Relaxed crystal structures

BaCu4S3 (Cmcm), relaxed in PBE:
{"group": "Cmcm", "cell": {"a": 3.952, "b": 14.549, "c": 10.182}, "sites": [["Ba", "4c", 0, 0.2552, 0.25], ["Cu", "8f", 0, 0.0933, 0.5217], ["Cu", "8f", 0, 0.5039, 0.1269], ["S", "4c", 0, 0.942, 0.25], ["S", "8f", 0, 0.3489, 0.5517]]}

SmCuS2 (P21/c), relaxed in PBE:
{"group": "P2_1/c", "cell": {"a": 6.464, "b": 7.131, "c": 6.846, "beta": 97.4}, "sites": [["Sm", "4e", 0.308, 0.049, 0.1999], ["Cu", "4e", 0.077, 0.6625, 0.0491], ["S", "4e", 0.09, 0.3856, 0.2789], ["S", "4e", 0.5804, 0.2738, -0.002]]}

RbCuS (Pnma), relaxed in PBE:
{"group": "Pnma", "cell": {"a": 11.341, "b": 5.382, "c": 6.719}, "sites": [["Rb", "4c", 0.1887, 0.25, 0.5986], ["Cu", "4a", 0, 0, 0], ["S", "4c", 0.1342, 0.25, 0.1074]]}

Cu2HfS3 (P31m), relaxed in PBE:
{"group": "P31m", "cell": {"a": 6.459, "c": 6.045}, "sites": [["Hf", "2b", "1/3", "2/3", 0], ["Cu", "3c", 0.6544, 0, 0.3792], ["Cu", "1a", 0, 0, 0.7561], ["S", "3c", 0.3308, 0, 0.2387], ["S", "3c", 0.6517, 0, 0.7596]]}

CuTaS2 (P63mc), relaxed in PBE:
{"group": "P6_3mc", "cell": {"a": 3.377, "c": 13.319}, "sites": [["Ta", "2b", "1/3", "2/3", 0.25], ["Cu", "2b", "1/3", "2/3", 0.4684], ["S", "2b", "1/3", "2/3", 0.6342], ["S", "2b", "1/3", "2/3", 0.8703]]}

BaCu2S2 (Pnma), relaxed in PBE:
{"group": "Pnma", "cell": {"a": 9.3, "b": 4.045, "c": 10.393}, "sites": [["Ba", "4c", 0.2409, 0.25, 0.3238], ["Cu", "4c", 0.0564, 0.25, 0.6135], ["Cu", "4c", 0.0831, 0.25, 0.0441], ["S", "4c", 0.4808, 0.25, 0.6674], ["S", "4c", 0.3427, 0.25, 0.0407]]}

Cu2WS4 (I-42m), relaxed in PBE:
{"group": "I-42m", "cell": {"a": 5.465, "c": 11.931}, "sites": [["W", "2a", 0, 0, 0], ["Cu", "4c", 0, 0.5, 0], ["S", "8i", 0.2369, 0.2369, 0.109]]}

BiCuS2 (Pnma), relaxed in PBE:
{"group": "Pnma", "cell": {"a": 6.298, "b": 3.954, "c": 14.472}, "sites": [["Bi", "4c", 0.2409, 0.25, 0.0637], ["Cu", "4c", 0.7639, 0.75, 0.1701], ["S", "4c", 0.6468, 0.25, 0.0979], ["S", "4c", 0.1277, 0.75, 0.181]]}

CsCuS2 (Cmcm), relaxed in PBE:
{"group": "Cmcm", "cell": {"a": 7.668, "b": 11.814, "c": 6.21}, "sites": [["Cs", "4c", 0, 0.3257, 0.25], ["Cu", "4a", 0, 0, 0], ["S", "8g", 0.194, 0.0469, 0.25]]}
